Relaxed structures from a DFT study of these cases:
- a 2-atom Ag cluster on Al(111)
- a single Ag adatom on Al(111)
- a 3-atom Ag cluster on Al(111)
- a 4-atom Ag cluster on Al(111)
- a 5-atom Ag cluster on Al(111)
- a 6-atom Ag cluster on Al(111)

They can include metastable forms and reference structures, such as a clean host or a free molecule. Learned potentials proposed many of the starting structures, and made any amorphous part.

A slab (Ag4Al64), relaxed in RPBE with the first 32 atoms held:
68
Lattice="11.4993 0 0 5.7497 9.9587 0 0 0 25.8846" pbc="T T F"
Al 1.437 0.83 2.038
Al 4.313 0.83 2.038
Al 7.187 0.83 2.038
Al 10.062 0.83 2.038
Al 2.875 3.319 2.038
Al 5.75 3.319 2.038
Al 8.624 3.319 2.038
Al 11.499 3.319 2.038
Al 4.313 5.809 2.038
Al 7.187 5.809 2.038
Al 10.062 5.809 2.038
Al 12.936 5.809 2.038
Al 5.75 8.298 2.038
Al 8.625 8.298 2.038
Al 11.499 8.298 2.038
Al 14.374 8.298 2.038
Al 2.875 1.66 4.385
Al 5.75 1.66 4.385
Al 8.625 1.66 4.385
Al 11.499 1.66 4.385
Al 4.313 4.15 4.385
Al 7.187 4.15 4.385
Al 10.062 4.15 4.385
Al 12.936 4.15 4.385
Al 5.75 6.639 4.385
Al 8.625 6.639 4.385
Al 11.499 6.639 4.385
Al 14.374 6.639 4.385
Al 7.187 9.129 4.385
Al 10.062 9.129 4.385
Al 12.936 9.129 4.385
Al 15.812 9.129 4.385
Al 5.764 0.013 6.722
Al 8.611 0.013 6.722
Al 4.318 2.493 6.678
Al 7.188 2.492 6.695
Al 10.057 2.493 6.678
Al 12.937 2.493 6.673
Al 2.893 4.986 6.722
Al 5.752 4.979 6.695
Al 8.624 4.979 6.695
Al 11.481 4.986 6.722
Al 4.316 7.451 6.723
Al 7.188 7.463 6.678
Al 10.058 7.45 6.722
Al 8.627 9.957 6.673
Al 17.247 9.958 6.673
Al 12.937 7.47 6.768
Al 1.438 0.831 9.013
Al 4.295 0.852 9.026
Al 10.081 0.852 9.027
Al 2.885 3.294 9.026
Al 5.751 3.321 9.035
Al 8.624 3.321 9.035
Al 11.491 3.294 9.027
Al 12.937 5.699 9.046
Al 7.188 5.809 9.035
Al 5.778 8.305 9.027
Al 8.598 8.304 9.027
Al 11.404 8.354 9.046
Al 14.471 8.355 9.047
Al 7.188 0.924 9.131
Al 4.394 5.763 9.131
Al 9.982 5.763 9.131
Ag 11.46 6.617 11.154
Ag 14.415 6.617 11.153
Ag 12.937 9.175 11.153
Ag 12.937 7.47 13.413

A slab (Ag4Al64), relaxed in PBEsol with the first 32 atoms held:
68
Lattice="11.3542 0 0 5.6771 9.833 0 0 0 25.558" pbc="T T F"
Al 1.419 0.819 2.012
Al 4.258 0.819 2.012
Al 7.096 0.819 2.012
Al 9.935 0.819 2.012
Al 2.838 3.277 2.012
Al 5.677 3.277 2.012
Al 8.516 3.277 2.012
Al 11.354 3.277 2.012
Al 4.258 5.735 2.012
Al 7.096 5.735 2.012
Al 9.935 5.735 2.012
Al 12.773 5.735 2.012
Al 5.677 8.194 2.012
Al 8.516 8.194 2.012
Al 11.354 8.194 2.012
Al 14.193 8.194 2.012
Al 2.838 1.639 4.33
Al 5.677 1.639 4.33
Al 8.516 1.639 4.33
Al 11.354 1.639 4.33
Al 4.258 4.097 4.33
Al 7.096 4.097 4.33
Al 9.935 4.097 4.33
Al 12.773 4.097 4.33
Al 5.677 6.556 4.33
Al 8.516 6.556 4.33
Al 11.354 6.556 4.33
Al 14.193 6.556 4.33
Al 7.096 9.014 4.33
Al 9.935 9.014 4.33
Al 12.773 9.014 4.33
Al 15.613 9.014 4.33
Al 5.69 0.017 6.642
Al 8.502 0.017 6.642
Al 4.263 2.461 6.606
Al 7.096 2.462 6.621
Al 9.93 2.461 6.606
Al 12.774 2.461 6.6
Al 2.86 4.92 6.642
Al 5.68 4.915 6.621
Al 8.513 4.915 6.621
Al 11.333 4.92 6.642
Al 4.266 7.355 6.642
Al 7.096 7.37 6.606
Al 9.927 7.355 6.642
Al 8.518 9.832 6.599
Al 17.029 9.832 6.6
Al 12.774 7.375 6.68
Al 1.419 0.82 8.912
Al 4.241 0.841 8.932
Al 9.952 0.841 8.932
Al 2.849 3.252 8.932
Al 5.678 3.278 8.936
Al 8.515 3.278 8.936
Al 11.344 3.252 8.932
Al 12.773 5.619 8.921
Al 7.096 5.735 8.936
Al 5.704 8.198 8.932
Al 8.489 8.198 8.932
Al 11.253 8.253 8.921
Al 14.294 8.253 8.921
Al 7.096 0.913 9.027
Al 4.339 5.689 9.026
Al 9.854 5.689 9.026
Ag 11.347 6.551 10.939
Ag 14.2 6.552 10.939
Ag 12.774 9.022 10.939
Ag 12.774 7.375 13.098

A slab (Ag5Al64), relaxed in r2SCAN+rVV10 with the first 32 atoms held:
69
Lattice="11.284 0 0 5.642 9.7722 0 0 0 25.4" pbc="T T F"
Al 1.41 0.814 2
Al 4.232 0.814 2
Al 7.052 0.814 2
Al 9.874 0.814 2
Al 2.821 3.257 2
Al 5.642 3.257 2
Al 8.463 3.257 2
Al 11.284 3.257 2
Al 4.232 5.7 2
Al 7.052 5.7 2
Al 9.874 5.7 2
Al 12.694 5.7 2
Al 5.642 8.143 2
Al 8.463 8.143 2
Al 11.284 8.143 2
Al 14.105 8.143 2
Al 2.821 1.629 4.303
Al 5.642 1.629 4.303
Al 8.463 1.629 4.303
Al 11.284 1.629 4.303
Al 4.232 4.072 4.303
Al 7.052 4.072 4.303
Al 9.874 4.072 4.303
Al 12.694 4.072 4.303
Al 5.642 6.515 4.303
Al 8.463 6.515 4.303
Al 11.284 6.515 4.303
Al 14.105 6.515 4.303
Al 7.052 8.958 4.303
Al 9.874 8.958 4.303
Al 12.694 8.958 4.303
Al 15.516 8.958 4.303
Al 1.414 2.441 6.572
Al 4.224 2.433 6.596
Al 9.881 2.448 6.584
Al 7.054 2.471 6.609
Al 5.65 4.894 6.598
Al 8.458 4.894 6.607
Al 11.284 4.89 6.572
Al 14.103 4.885 6.565
Al 4.242 7.333 6.598
Al 7.057 7.332 6.594
Al 9.869 7.329 6.587
Al 12.682 7.328 6.596
Al 5.646 9.764 6.607
Al 8.46 9.769 6.587
Al 11.26 9.759 6.617
Al 14.13 9.759 6.609
Al 7.049 0.812 8.801
Al 1.424 0.826 8.903
Al 9.962 0.866 8.909
Al 2.802 3.263 8.891
Al 5.561 3.299 8.888
Al 8.552 3.309 8.909
Al 11.322 3.28 8.887
Al 4.223 5.696 8.9
Al 9.89 5.707 8.903
Al 12.69 5.681 8.891
Al 7.066 5.759 8.945
Al 5.699 8.126 8.945
Al 8.467 8.146 8.903
Al 14.1 8.052 8.888
Al 4.167 0.787 8.953
Al 11.227 8.101 8.953
Ag 7.05 4.054 10.943
Ag 15.498 8.966 10.943
Ag 5.64 1.624 10.961
Ag 8.479 1.639 11.026
Ag 12.689 8.961 10.961

A slab (Ag5Al64), relaxed in r2SCAN+rVV10 with the first 32 atoms held:
69
Lattice="11.284 0 0 5.642 9.7722 0 0 0 25.4" pbc="T T F"
Al 1.41 0.814 2
Al 4.232 0.814 2
Al 7.052 0.814 2
Al 9.874 0.814 2
Al 2.821 3.257 2
Al 5.642 3.257 2
Al 8.463 3.257 2
Al 11.284 3.257 2
Al 4.232 5.7 2
Al 7.052 5.7 2
Al 9.874 5.7 2
Al 12.694 5.7 2
Al 5.642 8.143 2
Al 8.463 8.143 2
Al 11.284 8.143 2
Al 14.105 8.143 2
Al 2.821 1.629 4.303
Al 5.642 1.629 4.303
Al 8.463 1.629 4.303
Al 11.284 1.629 4.303
Al 4.232 4.072 4.303
Al 7.052 4.072 4.303
Al 9.874 4.072 4.303
Al 12.694 4.072 4.303
Al 5.642 6.515 4.303
Al 8.463 6.515 4.303
Al 11.284 6.515 4.303
Al 14.105 6.515 4.303
Al 7.052 8.958 4.303
Al 9.874 8.958 4.303
Al 12.694 8.958 4.303
Al 15.516 8.958 4.303
Al 2.81 0.004 6.604
Al 8.435 0.017 6.593
Al 4.225 2.448 6.582
Al 7.059 2.447 6.626
Al 12.683 2.438 6.6
Al 9.864 2.471 6.597
Al 5.634 4.896 6.604
Al 8.46 4.888 6.6
Al 11.28 4.89 6.594
Al 14.105 4.901 6.6
Al 4.251 7.319 6.605
Al 7.048 7.333 6.589
Al 9.871 7.333 6.601
Al 12.666 7.326 6.597
Al 5.662 9.763 6.605
Al 11.285 9.766 6.626
Al 9.894 0.854 8.789
Al 14.083 8.112 8.789
Al 4.206 0.828 8.912
Al 2.809 3.268 8.9
Al 5.62 3.277 8.911
Al 11.278 3.28 8.924
Al 7.063 5.697 8.909
Al 9.869 5.706 8.91
Al 12.675 5.7 8.924
Al 5.696 8.116 8.949
Al 8.474 8.141 8.908
Al 1.446 0.838 8.984
Al 6.973 0.864 8.974
Al 8.453 3.315 8.995
Al 4.232 5.663 8.982
Al 11.232 8.128 8.996
Ag 11.15 0.1 10.972
Ag 8.614 1.567 10.972
Ag 15.362 7.398 10.972
Ag 12.825 8.864 10.972
Ag 14.807 9.37 12.813

A slab (Ag5Al64), relaxed in RPBE with the first 32 atoms held:
69
Lattice="11.4993 0 0 5.7497 9.9587 0 0 0 25.8846" pbc="T T F"
Al 1.437 0.83 2.038
Al 4.313 0.83 2.038
Al 7.187 0.83 2.038
Al 10.062 0.83 2.038
Al 2.875 3.319 2.038
Al 5.75 3.319 2.038
Al 8.624 3.319 2.038
Al 11.499 3.319 2.038
Al 4.313 5.809 2.038
Al 7.187 5.809 2.038
Al 10.062 5.809 2.038
Al 12.936 5.809 2.038
Al 5.75 8.298 2.038
Al 8.625 8.298 2.038
Al 11.499 8.298 2.038
Al 14.374 8.298 2.038
Al 2.875 1.66 4.385
Al 5.75 1.66 4.385
Al 8.625 1.66 4.385
Al 11.499 1.66 4.385
Al 4.313 4.15 4.385
Al 7.187 4.15 4.385
Al 10.062 4.15 4.385
Al 12.936 4.15 4.385
Al 5.75 6.639 4.385
Al 8.625 6.639 4.385
Al 11.499 6.639 4.385
Al 14.374 6.639 4.385
Al 7.187 9.129 4.385
Al 10.062 9.129 4.385
Al 12.936 9.129 4.385
Al 15.812 9.129 4.385
Al 1.439 2.486 6.668
Al 4.309 2.478 6.707
Al 7.186 2.514 6.731
Al 10.06 2.489 6.696
Al 5.759 4.984 6.709
Al 8.612 4.983 6.716
Al 11.497 4.983 6.668
Al 14.371 4.978 6.666
Al 4.32 7.475 6.709
Al 7.186 7.469 6.7
Al 10.056 7.469 6.685
Al 12.925 7.473 6.707
Al 5.746 9.946 6.716
Al 11.477 9.946 6.736
Al 14.395 9.946 6.731
Al 8.621 9.954 6.684
Al 1.446 0.84 9.024
Al 7.179 0.825 8.968
Al 2.85 3.325 9.016
Al 11.535 3.34 9.006
Al 4.301 5.803 9.031
Al 10.075 5.812 9.024
Al 12.929 5.786 9.017
Al 8.624 8.299 9.03
Al 4.235 0.796 9.101
Al 10.151 0.876 9.078
Al 5.662 3.365 9.051
Al 8.709 3.374 9.078
Al 7.198 5.875 9.1
Al 11.431 8.249 9.101
Al 14.37 8.2 9.051
Al 5.811 8.276 9.101
Ag 5.705 1.659 11.174
Ag 8.643 1.671 11.248
Ag 7.176 4.17 11.167
Ag 12.913 9.092 11.174
Ag 15.823 9.109 11.166

A slab (Ag5Al64), relaxed in PBEsol with the first 32 atoms held:
69
Lattice="11.3542 0 0 5.6771 9.833 0 0 0 25.558" pbc="T T F"
Al 1.419 0.819 2.012
Al 4.258 0.819 2.012
Al 7.096 0.819 2.012
Al 9.935 0.819 2.012
Al 2.838 3.277 2.012
Al 5.677 3.277 2.012
Al 8.516 3.277 2.012
Al 11.354 3.277 2.012
Al 4.258 5.735 2.012
Al 7.096 5.735 2.012
Al 9.935 5.735 2.012
Al 12.773 5.735 2.012
Al 5.677 8.194 2.012
Al 8.516 8.194 2.012
Al 11.354 8.194 2.012
Al 14.193 8.194 2.012
Al 2.838 1.639 4.33
Al 5.677 1.639 4.33
Al 8.516 1.639 4.33
Al 11.354 1.639 4.33
Al 4.258 4.097 4.33
Al 7.096 4.097 4.33
Al 9.935 4.097 4.33
Al 12.773 4.097 4.33
Al 5.677 6.556 4.33
Al 8.516 6.556 4.33
Al 11.354 6.556 4.33
Al 14.193 6.556 4.33
Al 7.096 9.014 4.33
Al 9.935 9.014 4.33
Al 12.773 9.014 4.33
Al 15.613 9.014 4.33
Al 4.249 2.444 6.627
Al 1.422 2.455 6.597
Al 7.095 2.488 6.639
Al 9.94 2.461 6.609
Al 5.684 4.925 6.635
Al 8.504 4.926 6.638
Al 11.353 4.92 6.597
Al 14.189 4.915 6.595
Al 4.269 7.376 6.635
Al 7.095 7.374 6.631
Al 9.927 7.373 6.614
Al 12.757 7.374 6.628
Al 5.68 9.818 6.639
Al 8.51 9.828 6.614
Al 14.218 9.817 6.639
Al 11.325 9.816 6.652
Al 7.094 0.818 8.823
Al 1.427 0.828 8.934
Al 10.03 0.877 8.943
Al 2.814 3.28 8.925
Al 5.58 3.319 8.925
Al 8.613 3.331 8.943
Al 11.393 3.3 8.914
Al 4.246 5.729 8.948
Al 9.945 5.739 8.934
Al 12.763 5.713 8.925
Al 14.18 8.089 8.925
Al 8.512 8.192 8.939
Al 4.18 0.782 9.003
Al 7.105 5.798 9.01
Al 11.283 8.145 9.004
Al 5.734 8.171 9.01
Ag 7.093 4.046 10.941
Ag 15.566 9.037 10.941
Ag 5.69 1.625 10.954
Ag 8.517 1.64 11.019
Ag 12.768 9.033 10.954

A slab (Ag5Al64), relaxed in RPBE with the first 32 atoms held:
69
Lattice="11.4993 0 0 5.7497 9.9587 0 0 0 25.8846" pbc="T T F"
Al 1.437 0.83 2.038
Al 4.313 0.83 2.038
Al 7.187 0.83 2.038
Al 10.062 0.83 2.038
Al 2.875 3.319 2.038
Al 5.75 3.319 2.038
Al 8.624 3.319 2.038
Al 11.499 3.319 2.038
Al 4.313 5.809 2.038
Al 7.187 5.809 2.038
Al 10.062 5.809 2.038
Al 12.936 5.809 2.038
Al 5.75 8.298 2.038
Al 8.625 8.298 2.038
Al 11.499 8.298 2.038
Al 14.374 8.298 2.038
Al 2.875 1.66 4.385
Al 5.75 1.66 4.385
Al 8.625 1.66 4.385
Al 11.499 1.66 4.385
Al 4.313 4.15 4.385
Al 7.187 4.15 4.385
Al 10.062 4.15 4.385
Al 12.936 4.15 4.385
Al 5.75 6.639 4.385
Al 8.625 6.639 4.385
Al 11.499 6.639 4.385
Al 14.374 6.639 4.385
Al 7.187 9.129 4.385
Al 10.062 9.129 4.385
Al 12.936 9.129 4.385
Al 15.812 9.129 4.385
Al 2.859 0.004 6.706
Al 8.596 0.016 6.722
Al 4.306 2.493 6.682
Al 7.197 2.489 6.742
Al 10.046 2.512 6.716
Al 12.926 2.479 6.706
Al 5.738 4.991 6.707
Al 8.621 4.978 6.703
Al 11.493 4.983 6.689
Al 14.378 4.994 6.706
Al 4.333 7.459 6.74
Al 7.176 7.476 6.694
Al 10.062 7.473 6.703
Al 12.91 7.471 6.716
Al 5.769 9.946 6.74
Al 11.505 9.951 6.742
Al 4.283 0.842 9.042
Al 10.081 0.867 8.977
Al 2.863 3.326 9.036
Al 5.724 3.338 9.042
Al 11.489 3.34 9.049
Al 7.191 5.808 9.037
Al 10.051 5.815 9.045
Al 12.913 5.808 9.049
Al 8.627 8.296 9.037
Al 14.351 8.264 8.977
Al 7.092 0.884 9.15
Al 5.807 8.265 9.135
Al 1.474 0.856 9.154
Al 8.61 3.387 9.163
Al 4.308 5.764 9.153
Al 11.433 8.277 9.162
Ag 11.395 0.105 11.213
Ag 8.75 1.631 11.202
Ag 15.668 7.506 11.213
Ag 13.024 9.034 11.202
Ag 15.075 9.554 13.108

A slab (Ag5Al64), relaxed in PBEsol with the first 32 atoms held:
69
Lattice="11.3542 0 0 5.6771 9.833 0 0 0 25.558" pbc="T T F"
Al 1.419 0.819 2.012
Al 4.258 0.819 2.012
Al 7.096 0.819 2.012
Al 9.935 0.819 2.012
Al 2.838 3.277 2.012
Al 5.677 3.277 2.012
Al 8.516 3.277 2.012
Al 11.354 3.277 2.012
Al 4.258 5.735 2.012
Al 7.096 5.735 2.012
Al 9.935 5.735 2.012
Al 12.773 5.735 2.012
Al 5.677 8.194 2.012
Al 8.516 8.194 2.012
Al 11.354 8.194 2.012
Al 14.193 8.194 2.012
Al 2.838 1.639 4.33
Al 5.677 1.639 4.33
Al 8.516 1.639 4.33
Al 11.354 1.639 4.33
Al 4.258 4.097 4.33
Al 7.096 4.097 4.33
Al 9.935 4.097 4.33
Al 12.773 4.097 4.33
Al 5.677 6.556 4.33
Al 8.516 6.556 4.33
Al 11.354 6.556 4.33
Al 14.193 6.556 4.33
Al 7.096 9.014 4.33
Al 9.935 9.014 4.33
Al 12.773 9.014 4.33
Al 15.613 9.014 4.33
Al 2.825 0.004 6.634
Al 8.484 0.018 6.623
Al 4.25 2.463 6.61
Al 9.923 2.489 6.629
Al 12.761 2.45 6.633
Al 5.667 4.927 6.635
Al 8.512 4.917 6.632
Al 11.35 4.92 6.622
Al 14.194 4.931 6.633
Al 4.281 7.361 6.642
Al 7.091 7.378 6.618
Al 9.933 7.378 6.632
Al 12.741 7.37 6.629
Al 5.701 9.82 6.642
Al 7.104 2.462 6.662
Al 11.355 9.825 6.662
Al 9.951 0.858 8.82
Al 14.168 8.161 8.82
Al 2.824 3.286 8.939
Al 7.103 5.731 8.946
Al 9.928 5.74 8.949
Al 8.523 8.191 8.946
Al 1.456 0.845 9.045
Al 4.228 0.832 8.95
Al 7 0.875 9.025
Al 5.651 3.297 8.95
Al 11.342 3.296 8.967
Al 4.254 5.691 9.045
Al 12.752 5.738 8.967
Al 5.739 8.158 9.001
Al 8.502 3.341 9.059
Al 11.293 8.175 9.059
Ag 11.199 0.095 10.982
Ag 8.665 1.558 10.979
Ag 15.452 7.461 10.982
Ag 12.918 8.925 10.979
Ag 14.892 9.428 12.804

A slab (Ag6Al64), relaxed in r2SCAN+rVV10 with the first 32 atoms held:
70
Lattice="11.284 0 0 5.642 9.7722 0 0 0 25.4" pbc="T T F"
Al 1.41 0.814 2
Al 4.232 0.814 2
Al 7.052 0.814 2
Al 9.874 0.814 2
Al 2.821 3.257 2
Al 5.642 3.257 2
Al 8.463 3.257 2
Al 11.284 3.257 2
Al 4.232 5.7 2
Al 7.052 5.7 2
Al 9.874 5.7 2
Al 12.694 5.7 2
Al 5.642 8.143 2
Al 8.463 8.143 2
Al 11.284 8.143 2
Al 14.105 8.143 2
Al 2.821 1.629 4.303
Al 5.642 1.629 4.303
Al 8.463 1.629 4.303
Al 11.284 1.629 4.303
Al 4.232 4.072 4.303
Al 7.052 4.072 4.303
Al 9.874 4.072 4.303
Al 12.694 4.072 4.303
Al 5.642 6.515 4.303
Al 8.463 6.515 4.303
Al 11.284 6.515 4.303
Al 14.105 6.515 4.303
Al 7.052 8.958 4.303
Al 9.874 8.958 4.303
Al 12.694 8.958 4.303
Al 15.516 8.958 4.303
Al 7.059 2.447 6.578
Al 9.875 2.442 6.564
Al 12.691 2.448 6.578
Al 4.234 2.474 6.609
Al 2.829 4.895 6.601
Al 5.637 4.894 6.601
Al 8.463 4.888 6.564
Al 11.287 4.888 6.565
Al 4.233 7.33 6.592
Al 7.045 7.332 6.6
Al 9.875 7.324 6.578
Al 12.706 7.333 6.601
Al 5.64 9.765 6.6
Al 8.439 9.759 6.609
Al 11.312 9.759 6.609
Al 14.109 9.764 6.601
Al 4.235 0.816 8.804
Al 9.877 0.833 8.91
Al 1.336 0.865 8.901
Al 7.134 0.865 8.901
Al 2.743 3.303 8.901
Al 5.727 3.303 8.901
Al 8.497 3.277 8.879
Al 11.257 3.278 8.879
Al 4.235 5.746 8.933
Al 7.071 5.695 8.91
Al 9.877 5.667 8.879
Al 12.684 5.695 8.909
Al 5.609 8.125 8.935
Al 8.47 8.054 8.901
Al 11.284 8.054 8.9
Al 14.146 8.124 8.933
Ag 4.234 4.053 10.945
Ag 7.076 8.971 10.947
Ag 12.679 8.97 10.945
Ag 2.812 1.638 11.018
Ag 5.658 1.638 11.017
Ag 9.877 8.946 11.018

A slab (Ag6Al64), relaxed in r2SCAN+rVV10 with the first 32 atoms held:
70
Lattice="11.284 0 0 5.642 9.7722 0 0 0 25.4" pbc="T T F"
Al 1.41 0.814 2
Al 4.232 0.814 2
Al 7.052 0.814 2
Al 9.874 0.814 2
Al 2.821 3.257 2
Al 5.642 3.257 2
Al 8.463 3.257 2
Al 11.284 3.257 2
Al 4.232 5.7 2
Al 7.052 5.7 2
Al 9.874 5.7 2
Al 12.694 5.7 2
Al 5.642 8.143 2
Al 8.463 8.143 2
Al 11.284 8.143 2
Al 14.105 8.143 2
Al 2.821 1.629 4.303
Al 5.642 1.629 4.303
Al 8.463 1.629 4.303
Al 11.284 1.629 4.303
Al 4.232 4.072 4.303
Al 7.052 4.072 4.303
Al 9.874 4.072 4.303
Al 12.694 4.072 4.303
Al 5.642 6.515 4.303
Al 8.463 6.515 4.303
Al 11.284 6.515 4.303
Al 14.105 6.515 4.303
Al 7.052 8.958 4.303
Al 9.874 8.958 4.303
Al 12.694 8.958 4.303
Al 15.516 8.958 4.303
Al 4.232 7.307 6.55
Al 0.023 0.015 6.586
Al 8.442 0.014 6.586
Al 4.232 2.443 6.571
Al 7.061 2.445 6.611
Al 12.688 2.445 6.61
Al 9.874 2.473 6.617
Al 5.647 4.887 6.584
Al 8.467 4.903 6.586
Al 11.282 4.903 6.586
Al 14.102 4.887 6.583
Al 7.074 7.336 6.601
Al 12.675 7.336 6.601
Al 9.874 7.35 6.627
Al 8.458 9.764 6.626
Al 11.291 9.764 6.626
Al 9.877 0.821 8.823
Al 5.633 8.092 8.788
Al 14.12 8.092 8.788
Al 4.234 0.827 8.91
Al 2.826 3.258 8.899
Al 5.644 3.257 8.901
Al 8.465 3.348 8.93
Al 11.289 3.348 8.93
Al 4.235 5.609 8.901
Al 7.058 5.706 8.913
Al 9.876 5.737 8.905
Al 12.696 5.707 8.914
Al 1.473 0.841 8.963
Al 6.996 0.841 8.964
Al 8.48 8.142 9.038
Al 11.274 8.142 9.04
Ag 4.234 7.271 10.904
Ag 8.47 1.739 10.975
Ag 11.284 1.739 10.974
Ag 6.682 8.889 11.009
Ag 13.072 8.89 11.01
Ag 15.519 9.561 12.32

A slab (Ag6Al64), relaxed in r2SCAN+rVV10 with the first 32 atoms held:
70
Lattice="11.284 0 0 5.642 9.7722 0 0 0 25.4" pbc="T T F"
Al 1.41 0.814 2
Al 4.232 0.814 2
Al 7.052 0.814 2
Al 9.874 0.814 2
Al 2.821 3.257 2
Al 5.642 3.257 2
Al 8.463 3.257 2
Al 11.284 3.257 2
Al 4.232 5.7 2
Al 7.052 5.7 2
Al 9.874 5.7 2
Al 12.694 5.7 2
Al 5.642 8.143 2
Al 8.463 8.143 2
Al 11.284 8.143 2
Al 14.105 8.143 2
Al 2.821 1.629 4.303
Al 5.642 1.629 4.303
Al 8.463 1.629 4.303
Al 11.284 1.629 4.303
Al 4.232 4.072 4.303
Al 7.052 4.072 4.303
Al 9.874 4.072 4.303
Al 12.694 4.072 4.303
Al 5.642 6.515 4.303
Al 8.463 6.515 4.303
Al 11.284 6.515 4.303
Al 14.105 6.515 4.303
Al 7.052 8.958 4.303
Al 9.874 8.958 4.303
Al 12.694 8.958 4.303
Al 15.516 8.958 4.303
Al 5.643 0.011 6.632
Al 11.285 0.008 6.554
Al 4.229 2.433 6.599
Al 7.057 2.433 6.599
Al 9.877 2.468 6.587
Al 12.693 2.467 6.586
Al 5.643 4.89 6.592
Al 8.465 4.892 6.599
Al 11.285 4.904 6.588
Al 14.105 4.892 6.598
Al 7.069 7.319 6.606
Al 9.87 7.333 6.597
Al 12.701 7.333 6.597
Al 15.501 7.319 6.606
Al 8.484 9.767 6.607
Al 14.087 9.767 6.608
Al 1.417 0.866 8.799
Al 9.875 0.866 8.8
Al 5.646 8.139 8.822
Al 5.647 3.219 8.897
Al 2.821 3.262 8.919
Al 8.472 3.262 8.919
Al 11.288 3.347 8.925
Al 4.225 5.616 8.923
Al 7.067 5.617 8.925
Al 9.883 5.705 8.913
Al 12.692 5.705 8.913
Al 11.29 8.132 8.911
Al 4.247 0.813 9.031
Al 7.049 0.814 9.03
Al 8.515 8.13 8.954
Al 14.062 8.129 8.956
Ag 11.289 1.664 10.911
Ag 2.449 0.062 11.026
Ag 8.847 0.059 11.028
Ag 4.243 7.212 10.973
Ag 7.06 7.213 10.975
Ag 5.649 9.151 12.337

A slab (Ag6Al64), relaxed in RPBE with the first 32 atoms held:
70
Lattice="11.4993 0 0 5.7497 9.9587 0 0 0 25.8846" pbc="T T F"
Al 1.437 0.83 2.038
Al 4.313 0.83 2.038
Al 7.187 0.83 2.038
Al 10.062 0.83 2.038
Al 2.875 3.319 2.038
Al 5.75 3.319 2.038
Al 8.624 3.319 2.038
Al 11.499 3.319 2.038
Al 4.313 5.809 2.038
Al 7.187 5.809 2.038
Al 10.062 5.809 2.038
Al 12.936 5.809 2.038
Al 5.75 8.298 2.038
Al 8.625 8.298 2.038
Al 11.499 8.298 2.038
Al 14.374 8.298 2.038
Al 2.875 1.66 4.385
Al 5.75 1.66 4.385
Al 8.625 1.66 4.385
Al 11.499 1.66 4.385
Al 4.313 4.15 4.385
Al 7.187 4.15 4.385
Al 10.062 4.15 4.385
Al 12.936 4.15 4.385
Al 5.75 6.639 4.385
Al 8.625 6.639 4.385
Al 11.499 6.639 4.385
Al 14.374 6.639 4.385
Al 7.187 9.129 4.385
Al 10.062 9.129 4.385
Al 12.936 9.129 4.385
Al 15.812 9.129 4.385
Al 1.44 2.489 6.692
Al 4.312 2.518 6.736
Al 7.185 2.489 6.692
Al 10.062 2.486 6.664
Al 2.885 4.984 6.713
Al 5.74 4.984 6.713
Al 8.621 4.982 6.664
Al 11.503 4.982 6.664
Al 4.312 7.469 6.704
Al 7.179 7.476 6.713
Al 10.062 7.472 6.692
Al 12.945 7.476 6.713
Al 5.751 9.948 6.713
Al 8.6 9.945 6.735
Al 11.524 9.945 6.736
Al 14.373 9.948 6.713
Al 4.312 0.83 8.977
Al 10.062 0.845 9.034
Al 8.656 3.338 9.003
Al 11.467 3.338 9.003
Al 7.2 5.802 9.035
Al 10.062 5.773 9.003
Al 12.924 5.802 9.035
Al 1.354 0.875 9.069
Al 7.271 0.875 9.07
Al 2.794 3.369 9.07
Al 5.831 3.369 9.07
Al 4.312 5.859 9.091
Al 8.622 8.204 9.069
Al 11.502 8.204 9.07
Al 5.706 8.274 9.091
Al 14.418 8.274 9.091
Ag 2.84 1.679 11.243
Ag 5.783 1.679 11.242
Ag 4.312 4.171 11.173
Ag 7.168 9.118 11.173
Ag 10.061 9.089 11.243
Ag 12.955 9.117 11.173

A slab (Ag6Al64), relaxed in PBEsol with the first 32 atoms held:
70
Lattice="11.3542 0 0 5.6771 9.833 0 0 0 25.558" pbc="T T F"
Al 1.419 0.819 2.012
Al 4.258 0.819 2.012
Al 7.096 0.819 2.012
Al 9.935 0.819 2.012
Al 2.838 3.277 2.012
Al 5.677 3.277 2.012
Al 8.516 3.277 2.012
Al 11.354 3.277 2.012
Al 4.258 5.735 2.012
Al 7.096 5.735 2.012
Al 9.935 5.735 2.012
Al 12.773 5.735 2.012
Al 5.677 8.194 2.012
Al 8.516 8.194 2.012
Al 11.354 8.194 2.012
Al 14.193 8.194 2.012
Al 2.838 1.639 4.33
Al 5.677 1.639 4.33
Al 8.516 1.639 4.33
Al 11.354 1.639 4.33
Al 4.258 4.097 4.33
Al 7.096 4.097 4.33
Al 9.935 4.097 4.33
Al 12.773 4.097 4.33
Al 5.677 6.556 4.33
Al 8.516 6.556 4.33
Al 11.354 6.556 4.33
Al 14.193 6.556 4.33
Al 7.096 9.014 4.33
Al 9.935 9.014 4.33
Al 12.773 9.014 4.33
Al 15.613 9.014 4.33
Al 4.258 2.491 6.644
Al 7.101 2.461 6.607
Al 9.935 2.454 6.594
Al 12.769 2.461 6.606
Al 2.848 4.926 6.638
Al 5.668 4.926 6.639
Al 8.512 4.919 6.594
Al 11.358 4.919 6.594
Al 4.258 7.375 6.639
Al 7.084 7.378 6.638
Al 9.935 7.37 6.606
Al 12.786 7.378 6.638
Al 5.673 9.821 6.638
Al 8.488 9.817 6.643
Al 11.382 9.817 6.644
Al 14.197 9.821 6.638
Al 4.257 0.819 8.834
Al 1.333 0.876 8.94
Al 7.182 0.876 8.941
Al 2.746 3.324 8.941
Al 5.769 3.324 8.941
Al 8.549 3.297 8.914
Al 11.321 3.297 8.913
Al 9.935 5.698 8.914
Al 8.521 8.091 8.94
Al 11.348 8.092 8.941
Al 9.935 0.833 8.953
Al 7.108 5.729 8.953
Al 12.762 5.729 8.953
Al 4.258 5.783 9.005
Al 5.636 8.171 9.005
Al 14.233 8.171 9.006
Ag 2.84 1.638 11.019
Ag 5.675 1.637 11.019
Ag 4.257 4.04 10.953
Ag 7.146 9.042 10.953
Ag 9.935 9.016 11.019
Ag 12.723 9.042 10.954
